Relaxed structures from a DFT study of the N vacancy at the threading mixed (a+c) dislocation in AlN (P63mc)

They can include metastable forms and reference structures, such as a clean host or a free molecule. Learned potentials proposed many of the starting structures, and made any amorphous part.

The defect in the dipole's cell (Al336N335, net moment 1 μB), relaxed in r2SCAN:
671
Lattice="18.421 -18.8895 1.8583 18.7425 18.8895 -2.6399 0 0 9.9566" pbc="T T T"
N 22.891 11.659 -1.551
N 16.705 11.744 -1.478
Al 27.495 7.255 -1.391
N 19.827 11.7 -1.433
N 15.291 14.51 -1.376
Al 25.939 9.863 -1.267
N 18.456 14.423 -1.258
N 21.547 14.379 -1.289
Al 24.445 7.211 -1.076
Al 13.501 9.942 -1.148
Al 26.104 4.586 -1.041
Al 15.116 7.203 -0.999
Al 22.876 9.875 -1.002
Al 24.457 12.526 -1.023
N 20.375 17.1 -0.986
N 17.289 17.161 -0.982
Al 18.266 7.214 -0.886
Al 21.375 7.202 -0.911
Al 16.656 9.921 -0.945
Al 19.788 9.897 -0.896
Al 15.136 12.658 -0.942
Al 27.923 2.043 -0.793
Al 16.843 4.515 -0.796
Al 19.97 4.518 -0.768
Al 23.057 4.52 -0.84
Al 18.296 12.603 -0.803
Al 21.401 12.572 -0.829
Al 31.413 1.214 -0.716
Al 24.861 1.853 -0.669
Al 34.482 0.975 -0.648
Al 18.689 1.82 -0.575
Al 21.779 1.819 -0.597
Al 16.944 15.34 -0.614
Al 20.057 15.286 -0.587
Al 29.571 -0.488 -0.529
Al 23.595 -0.878 -0.375
Al 26.663 -0.798 -0.385
N 31.796 4.622 -0.376
Al 18.889 18.012 -0.285
Al 25.463 -3.564 -0.099
Al 9.437 0.453 -0.073
Al 33.382 3.695 -0.146
N 30.384 -4.29 -0.017
N 7.091 4.414 -0.016
Al 28.652 -3.466 0.12
Al 6.544 0.778 0.051
Al 3.484 0.867 0.055
Al 27.194 -6.247 0.195
Al 13.182 -3.678 0.235
N 8.837 7.099 0.307
Al 5.422 3.537 0.385
N 29.016 4.629 0.363
N 10.375 4.269 0.483
N 27.457 7.246 0.487
N 10.41 9.916 0.465
Al 30.359 -6.13 0.553
N 8.714 -4.659 0.631
Al 8.616 3.433 0.601
N 25.903 9.881 0.617
Al 11.769 -6.363 0.71
Al 7.194 6.207 0.702
N 11.969 7.114 0.657
N 7.17 -7.27 0.791
Al 30.563 3.767 0.769
N 26.082 4.554 0.843
N 24.427 7.209 0.811
N 13.524 9.943 0.769
N 32.635 -1.579 0.911
Al 29.035 6.392 0.917
N 15.131 7.191 0.914
N 22.855 9.888 0.89
N 24.411 12.561 0.864
Al 10.259 -9.004 0.982
Al 10.27 -3.869 0.998
N 13.684 4.409 0.966
Al 10.364 6.123 1.046
N 18.276 7.207 1.018
N 21.375 7.2 0.985
Al 27.479 9.008 1.048
N 16.667 9.923 0.962
N 19.782 9.904 1.004
N 15.156 12.671 0.967
Al 32.228 -3.405 1.104
N 27.951 1.953 1.099
N 16.863 4.494 1.112
N 19.986 4.504 1.133
N 23.062 4.506 1.053
N 18.284 12.621 1.1
N 21.371 12.597 1.067
Al 8.742 -6.407 1.202
N 5.813 -4.572 1.161
N 31.377 1.439 1.181
N 24.881 1.823 1.229
Al 11.941 8.971 1.201
N 29.557 -0.542 1.339
N 34.468 1.043 1.259
N 12.504 1.61 1.331
N 15.612 1.762 1.317
N 18.711 1.8 1.327
N 21.801 1.801 1.303
Al 25.996 6.343 1.318
N 20.01 15.32 1.314
N 16.905 15.361 1.29
Al 27.649 3.741 1.418
Al 13.56 6.257 1.42
Al 24.414 8.985 1.373
Al 13.521 11.781 1.362
N 7.787 -1.965 1.496
N 20.534 -0.908 1.538
N 23.616 -0.901 1.525
N 26.676 -0.839 1.509
Al 12.165 3.438 1.544
Al 22.938 6.305 1.547
Al 15.08 9.02 1.46
Al 22.908 11.653 1.537
N 4.715 -1.834 1.598
N 11.319 -1.331 1.633
N 14.357 -0.995 1.637
N 17.447 -0.918 1.573
Al 34.256 -0.793 1.606
Al 24.632 3.632 1.645
Al 16.72 6.314 1.598
Al 19.847 6.311 1.635
Al 18.225 9.012 1.58
Al 21.336 8.99 1.553
Al 16.692 11.725 1.59
Al 19.826 11.688 1.645
N 18.847 18.052 1.613
N 22.314 -14.389 1.708
N 19.192 -14.34 1.719
Al 7.375 -3.746 1.724
N 22.354 -3.619 1.742
Al 31.32 -0.496 1.746
Al 15.329 3.582 1.72
N 33.352 3.806 1.734
Al 15.262 14.455 1.686
N 19.252 -3.614 1.76
N 25.487 -3.594 1.809
N 9.412 0.486 1.79
Al 18.46 3.613 1.778
Al 21.562 3.611 1.755
Al 18.434 14.393 1.815
Al 21.534 14.357 1.794
Al 18.827 -17.98 1.936
N 16.132 -14.273 1.868
N 20.927 -11.687 1.87
N 24.077 -11.737 1.932
N 22.551 -9.02 1.938
N 20.944 -6.317 1.881
N 24.071 -6.322 1.923
N 16.181 -3.633 1.867
N 6.552 0.818 1.941
Al 23.383 0.917 1.943
Al 26.481 0.994 1.878
Al 29.549 1.337 1.922
N 17.827 -11.646 1.965
N 19.43 -8.992 1.959
N 17.847 -6.307 1.964
Al 4.382 -3.643 1.974
N 28.67 -3.48 2.014
Al 14.132 0.834 2.012
N 3.501 0.897 1.954
Al 17.205 0.898 1.994
Al 20.292 0.906 1.979
Al 33.001 2.025 2.031
N 16.342 -8.98 2.13
N 25.697 -9.029 2.063
N 27.222 -6.263 2.105
N 13.156 -3.756 2.103
Al 17.276 17.122 2.099
Al 20.352 17.073 2.091
Al 20.719 -15.297 2.207
N 14.757 -11.619 2.243
N 14.783 -6.338 2.186
Al 19.026 -1.802 2.213
Al 22.112 -1.801 2.191
Al 25.204 -1.764 2.204
Al 28.294 -1.639 2.199
Al 11.172 0.523 2.177
Al 17.644 -15.26 2.283
Al 15.953 -1.823 2.286
Al 9.482 -1.483 2.332
Al 6.333 -1.017 2.275
Al 3.229 -0.924 2.327
N 5.444 3.573 2.292
Al 19.366 -12.582 2.445
Al 22.469 -12.618 2.423
N 13.27 -8.969 2.448
Al 20.823 -4.507 2.383
Al 23.944 -4.498 2.408
Al 12.901 -1.966 2.396
Al 20.983 -9.903 2.512
Al 19.409 -7.199 2.527
Al 22.512 -7.212 2.5
N 30.409 -6.137 2.476
Al 17.747 -4.505 2.457
N 8.629 3.436 2.491
N 30.42 3.707 2.547
Al 16.311 -12.541 2.634
Al 17.899 -9.88 2.616
Al 24.106 -9.931 2.559
Al 25.652 -7.197 2.608
N 11.719 -6.339 2.588
Al 27.122 -4.415 2.558
Al 8.186 1.593 2.648
N 7.222 6.225 2.612
N 11.726 -11.596 2.669
Al 16.348 -7.202 2.693
Al 14.723 -4.548 2.655
Al 5.101 1.743 2.651
Al 2.014 1.802 2.651
Al 27.249 -9.948 2.756
N 10.145 -3.66 2.77
Al 31.949 4.636 2.817
N 28.965 6.354 2.796
Al 14.837 -9.86 2.877
N 10.21 -8.992 2.862
Al 28.803 -7.122 2.869
N 27.428 8.982 2.931
Al 13.279 -12.517 3.013
Al 13.3 -7.205 3.011
N 32.166 -3.432 2.976
Al 7.094 4.375 3.047
N 10.42 6.124 2.969
N 8.689 -6.36 3.081
Al 11.705 -4.551 3.103
Al 30.433 -4.304 3.075
N 11.975 8.958 3.117
N 25.938 6.311 3.205
Al 11.794 -9.853 3.27
N 27.542 3.668 3.287
N 13.588 6.241 3.331
N 24.375 8.968 3.262
N 13.546 11.785 3.279
N 12.146 3.449 3.436
N 22.897 6.281 3.442
Al 8.807 7.086 3.367
N 15.097 9.016 3.371
N 21.317 8.982 3.449
N 22.891 11.658 3.427
Al 10.265 -7.244 3.451
N 34.226 -0.756 3.493
N 24.562 3.591 3.537
Al 29.111 4.612 3.506
N 16.716 6.299 3.504
N 19.823 6.294 3.536
N 18.224 9.009 3.484
Al 10.382 9.909 3.527
N 16.709 11.736 3.499
N 19.829 11.697 3.545
N 7.278 -3.664 3.59
N 31.318 -0.481 3.612
N 15.306 3.562 3.626
Al 10.423 4.297 3.569
Al 27.494 7.238 3.583
N 15.302 14.485 3.599
Al 8.832 -4.623 3.747
N 18.426 3.588 3.682
N 21.512 3.579 3.655
Al 11.951 7.124 3.717
Al 25.939 9.858 3.71
N 18.459 14.418 3.719
N 21.548 14.378 3.689
N 18.837 -17.946 3.837
N 23.328 0.877 3.844
N 26.417 0.943 3.779
N 29.477 1.251 3.788
Al 13.501 9.939 3.83
Al 7.22 -7.256 3.887
N 4.317 -3.6 3.865
N 14.105 0.801 3.908
N 17.168 0.865 3.894
N 20.246 0.872 3.88
N 33.002 2.077 3.916
Al 26.076 4.578 3.946
Al 24.441 7.21 3.903
Al 32.63 -1.634 3.97
Al 13.66 4.452 4.027
Al 15.116 7.202 3.979
Al 16.658 9.917 4.033
Al 22.876 9.874 3.976
Al 24.458 12.524 3.954
Al 15.141 12.646 4.037
N 17.296 17.147 4.001
N 20.377 17.098 3.993
N 20.735 -15.268 4.109
N 18.985 -1.835 4.113
N 22.074 -1.835 4.092
N 25.171 -1.806 4.106
N 28.256 -1.713 4.093
N 11.154 0.554 4.053
Al 23.045 4.519 4.139
Al 18.265 7.213 4.093
Al 21.373 7.202 4.068
Al 19.788 9.895 4.082
Al 21.402 12.571 4.149
N 17.648 -15.223 4.178
N 15.912 -1.86 4.182
N 9.426 -1.38 4.235
N 6.277 -0.965 4.177
N 3.177 -0.879 4.227
Al 27.88 2.011 4.216
Al 16.841 4.515 4.182
Al 19.966 4.518 4.211
Al 18.297 12.599 4.175
N 19.367 -12.56 4.341
N 22.482 -12.595 4.326
Al 5.827 -4.596 4.258
N 20.794 -4.529 4.283
N 23.928 -4.522 4.316
N 12.883 -2.02 4.275
Al 34.468 0.997 4.321
Al 24.846 1.847 4.309
N 20.979 -9.894 4.412
N 19.385 -7.206 4.423
N 22.503 -7.219 4.404
N 17.705 -4.531 4.35
Al 29.598 -0.531 4.428
Al 31.341 1.344 4.379
Al 12.504 1.676 4.401
Al 15.595 1.793 4.391
Al 18.687 1.819 4.403
Al 21.773 1.818 4.381
Al 16.943 15.329 4.363
Al 20.057 15.284 4.391
N 16.297 -12.509 4.519
N 17.88 -9.869 4.508
N 24.117 -9.926 4.467
N 25.661 -7.211 4.521
N 14.662 -4.582 4.539
N 27.119 -4.455 4.475
N 8.136 1.655 4.539
N 1.974 1.844 4.55
Al 17.35 -17.035 4.563
N 16.306 -7.21 4.582
Al 7.736 -2.041 4.594
Al 17.43 -0.894 4.65
Al 20.513 -0.89 4.615
Al 23.596 -0.881 4.603
Al 26.67 -0.811 4.593
N 5.061 1.789 4.55
N 27.276 -9.958 4.672
Al 4.686 -1.868 4.675
Al 11.29 -1.211 4.728
Al 14.344 -0.952 4.713
N 31.888 4.76 4.666
Al 18.89 18.01 4.691
Al 19.229 -14.372 4.801
Al 22.335 -14.417 4.781
N 14.803 -9.851 4.76
N 28.835 -7.142 4.788
Al 19.24 -3.596 4.838
Al 22.334 -3.602 4.815
N 13.246 -12.489 4.889
Al 20.942 -11.7 4.948
N 13.242 -7.228 4.895
Al 25.463 -3.569 4.879
Al 9.437 0.453 4.906
Al 33.384 3.731 4.876
Al 16.187 -14.308 4.96
Al 24.072 -11.749 5.001
Al 19.443 -8.989 5.04
Al 22.546 -9.018 5.012
Al 17.854 -6.292 5.047
Al 20.938 -6.305 4.958
Al 24.054 -6.308 4.996
N 11.622 -4.629 4.972
N 30.389 -4.296 4.967
Al 16.18 -3.605 4.952
Al 6.544 0.778 5.029
Al 3.484 0.868 5.033
N 7.091 4.414 4.963
Al 17.866 -11.658 5.054
N 11.743 -9.871 5.15
Al 25.677 -9.029 5.13
Al 28.65 -3.472 5.102
Al 16.373 -8.973 5.217
Al 27.193 -6.251 5.173
Al 13.182 -3.679 5.214
Al 14.818 -11.621 5.325
N 10.206 -7.273 5.331
Al 14.804 -6.316 5.28
N 8.837 7.098 5.285
Al 5.423 3.537 5.363
N 28.989 4.677 5.385
N 10.41 9.914 5.443
Al 13.314 -8.977 5.543
Al 30.359 -6.137 5.532
N 10.375 4.269 5.461
N 27.441 7.265 5.463
N 8.714 -4.664 5.608
Al 8.617 3.433 5.579
N 11.968 7.114 5.636
N 25.897 9.889 5.595
Al 11.769 -6.368 5.687
Al 30.57 3.84 5.704
Al 7.194 6.206 5.68
N 13.524 9.941 5.747
Al 11.791 -11.618 5.773
N 7.171 -7.274 5.768
N 26.059 4.561 5.827
N 24.421 7.212 5.79
N 24.408 12.564 5.842
N 32.64 -1.631 5.865
N 13.683 4.41 5.945
Al 29.027 6.434 5.881
N 15.131 7.19 5.893
N 16.667 9.921 5.941
N 22.852 9.89 5.868
N 15.157 12.664 5.947
Al 10.258 -9.014 5.958
Al 10.27 -3.875 5.973
N 23.053 4.507 6.033
Al 10.364 6.122 6.024
N 18.275 7.207 5.997
N 21.372 7.2 5.964
Al 27.472 9.022 6.025
N 19.781 9.904 5.982
N 21.37 12.597 6.045
N 5.814 -4.574 6.139
Al 32.229 -3.439 6.056
N 27.921 1.943 6.098
N 16.862 4.494 6.09
N 19.983 4.505 6.112
N 18.284 12.619 6.078
Al 8.742 -6.412 6.18
N 34.52 1.022 6.221
N 24.871 1.822 6.209
Al 11.941 8.97 6.179
N 29.565 -0.595 6.307
N 31.498 1.23 6.299
N 12.504 1.61 6.309
N 15.612 1.762 6.295
N 18.71 1.801 6.306
N 21.797 1.801 6.282
Al 25.992 6.351 6.295
Al 13.52 11.779 6.341
N 20.008 15.319 6.293
N 16.902 15.354 6.269
Al 27.634 3.746 6.364
Al 13.56 6.257 6.399
Al 15.08 9.02 6.439
Al 24.411 8.988 6.351
N 17.314 -16.991 6.457
N 7.788 -1.967 6.473
N 20.533 -0.908 6.516
N 23.614 -0.902 6.503
N 26.673 -0.843 6.489
Al 12.165 3.438 6.522
Al 22.935 6.306 6.525
Al 21.335 8.99 6.531
Al 22.907 11.655 6.516
N 4.716 -1.836 6.576
N 11.321 -1.329 6.611
N 14.358 -0.994 6.615
N 17.447 -0.917 6.551
Al 34.25 -0.808 6.563
Al 24.623 3.632 6.623
Al 16.72 6.313 6.577
Al 19.846 6.311 6.614
Al 18.225 9.012 6.559
Al 16.693 11.723 6.57
Al 19.826 11.687 6.624
N 18.842 18.05 6.589
N 22.315 -14.389 6.686
N 19.195 -14.339 6.698
Al 7.376 -3.748 6.702
N 19.253 -3.613 6.738
N 22.354 -3.62 6.72
Al 15.328 3.582 6.698
Al 21.558 3.611 6.734
Al 15.258 14.45 6.662
N 16.138 -14.265 6.849
N 20.928 -11.687 6.849
N 16.182 -3.63 6.845
N 25.486 -3.597 6.788
Al 31.329 -0.591 6.751
N 9.412 0.485 6.769
Al 29.581 1.284 6.783
Al 18.459 3.613 6.757
N 33.358 3.765 6.75
Al 18.434 14.392 6.793
Al 21.533 14.357 6.772
Al 18.824 -17.977 6.912
N 24.078 -11.737 6.91
N 17.832 -11.641 6.945
N 19.433 -8.989 6.937
N 22.551 -9.02 6.916
N 17.85 -6.303 6.942
N 20.945 -6.317 6.859
N 24.071 -6.323 6.902
N 6.554 0.818 6.919
N 3.505 0.896 6.932
Al 23.378 0.916 6.922
Al 26.469 0.987 6.858
N 25.697 -9.03 7.041
Al 4.383 -3.644 6.952
N 28.668 -3.488 7.002
Al 14.132 0.835 6.99
Al 17.204 0.899 6.972
Al 20.29 0.906 6.957
Al 33.064 1.961 6.995
N 16.349 -8.968 7.106
N 27.221 -6.267 7.084
N 13.156 -3.753 7.081
Al 17.27 17.118 7.069
Al 20.35 17.072 7.068
Al 20.72 -15.297 7.185
N 14.772 -11.579 7.21
N 14.784 -6.332 7.164
Al 19.026 -1.801 7.191
Al 22.111 -1.802 7.168
Al 25.201 -1.767 7.18
Al 28.288 -1.649 7.178
Al 11.172 0.523 7.156
Al 17.645 -15.256 7.26
Al 15.954 -1.821 7.264
Al 9.485 -1.489 7.311
Al 6.335 -1.018 7.253
Al 3.23 -0.925 7.305
N 5.445 3.573 7.271
Al 19.367 -12.581 7.423
Al 22.47 -12.618 7.401
N 13.271 -8.956 7.427
Al 17.748 -4.502 7.435
Al 20.823 -4.507 7.361
Al 23.943 -4.5 7.387
Al 12.902 -1.964 7.374
Al 20.984 -9.903 7.49
Al 24.106 -9.932 7.538
Al 19.41 -7.198 7.505
Al 22.512 -7.212 7.478
N 30.409 -6.142 7.453
Al 27.119 -4.421 7.537
N 8.63 3.436 7.469
Al 16.308 -12.529 7.604
N 11.724 -11.565 7.65
Al 17.901 -9.876 7.593
Al 25.651 -7.199 7.586
N 11.717 -6.333 7.566
Al 14.724 -4.544 7.633
Al 8.187 1.593 7.626
Al 5.103 1.742 7.629
Al 2.021 1.801 7.629
N 7.223 6.225 7.59
Al 27.248 -9.948 7.734
Al 16.351 -7.194 7.671
N 10.143 -3.654 7.744
Al 31.884 4.633 7.703
N 10.203 -8.98 7.838
Al 28.803 -7.123 7.848
N 28.978 6.396 7.761
Al 14.846 -9.837 7.854
N 32.167 -3.449 7.941
N 10.42 6.124 7.947
N 27.429 8.993 7.91
Al 13.299 -12.441 8.013
Al 13.3 -7.194 7.989
Al 30.432 -4.307 8.05
Al 7.094 4.375 8.025
N 8.686 -6.354 8.059
Al 11.704 -4.544 8.08
N 11.975 8.959 8.096
Al 11.791 -9.828 8.245
N 27.599 3.7 8.228
N 25.948 6.319 8.183
N 24.376 8.97 8.241
N 13.588 6.242 8.31
Al 8.808 7.087 8.345
N 15.097 9.018 8.35
N 13.545 11.79 8.259
Al 10.262 -7.234 8.43
N 12.146 3.45 8.414
N 22.901 6.282 8.42
N 21.317 8.983 8.428
N 34.208 -0.771 8.46
N 24.586 3.597 8.516
Al 10.423 4.297 8.547
Al 29.122 4.691 8.472
N 16.717 6.3 8.482
N 19.824 6.294 8.514
N 18.223 9.012 8.463
Al 10.383 9.91 8.505
N 7.276 -3.662 8.568
N 31.269 -0.58 8.626
N 15.307 3.562 8.605
N 21.521 3.581 8.634
Al 8.832 -4.618 8.726
N 29.573 1.379 8.699
N 18.429 3.589 8.661
Al 11.951 7.125 8.696
N 18.851 -17.948 8.813
N 4.316 -3.599 8.844
N 23.34 0.882 8.823
N 26.449 0.964 8.759
Al 7.217 -7.251 8.866
N 14.105 0.801 8.886
N 17.17 0.866 8.872
N 20.25 0.874 8.859
N 33.024 2.033 8.872
Al 32.633 -1.672 8.963
N 11.153 0.555 9.031
Al 13.661 4.453 9.006
N 20.737 -15.269 9.088
N 18.986 -1.834 9.091
N 22.074 -1.832 9.07
N 25.17 -1.798 9.082
N 28.25 -1.679 9.069
N 17.65 -15.226 9.158
Al 5.826 -4.594 9.237
N 15.912 -1.86 9.16
N 9.426 -1.381 9.214
N 6.276 -0.964 9.156
N 3.175 -0.879 9.205
N 19.367 -12.561 9.32
N 22.482 -12.594 9.304
N 17.706 -4.53 9.329
N 20.794 -4.528 9.261
N 23.928 -4.519 9.294
N 12.883 -2.019 9.253
N 20.979 -9.894 9.39
N 24.117 -9.925 9.445
N 19.385 -7.206 9.402
N 22.504 -7.218 9.382
Al 12.505 1.676 9.379
Al 15.596 1.793 9.369
Al 17.368 -17.041 9.539
N 16.293 -12.512 9.492
N 17.88 -9.87 9.486
N 25.662 -7.208 9.5
N 14.662 -4.58 9.517
N 27.119 -4.447 9.453
N 8.136 1.655 9.517
N 1.973 1.843 9.529
N 5.061 1.789 9.529
N 16.307 -7.209 9.561
Al 7.735 -2.04 9.573
Al 17.43 -0.893 9.628
Al 20.513 -0.89 9.594
N 27.276 -9.957 9.651
N 14.806 -9.849 9.742
Al 4.684 -1.867 9.653
Al 11.29 -1.21 9.706
Al 14.344 -0.951 9.691
Al 19.23 -14.373 9.779
Al 22.336 -14.417 9.759
N 28.834 -7.139 9.767
Al 19.24 -3.595 9.816
Al 22.334 -3.6 9.794
Al 16.188 -14.311 9.942
N 13.253 -12.461 9.891
Al 20.942 -11.7 9.927
N 13.243 -7.222 9.873
Al 20.938 -6.304 9.937
N 11.62 -4.624 9.949
Al 16.18 -3.604 9.93
Al 17.865 -11.66 10.028
Al 24.073 -11.749 9.979
Al 19.443 -8.989 10.018
Al 22.546 -9.017 9.991
Al 17.855 -6.292 10.026
Al 24.054 -6.306 9.974
N 11.744 -9.85 10.126
Al 25.677 -9.028 10.108
Al 16.375 -8.971 10.197
Al 14.832 -11.619 10.316
N 10.204 -7.266 10.309
Al 14.806 -6.313 10.259
Al 13.319 -8.97 10.521
Al 11.803 -11.587 10.751
N 17.315 -16.999 11.439
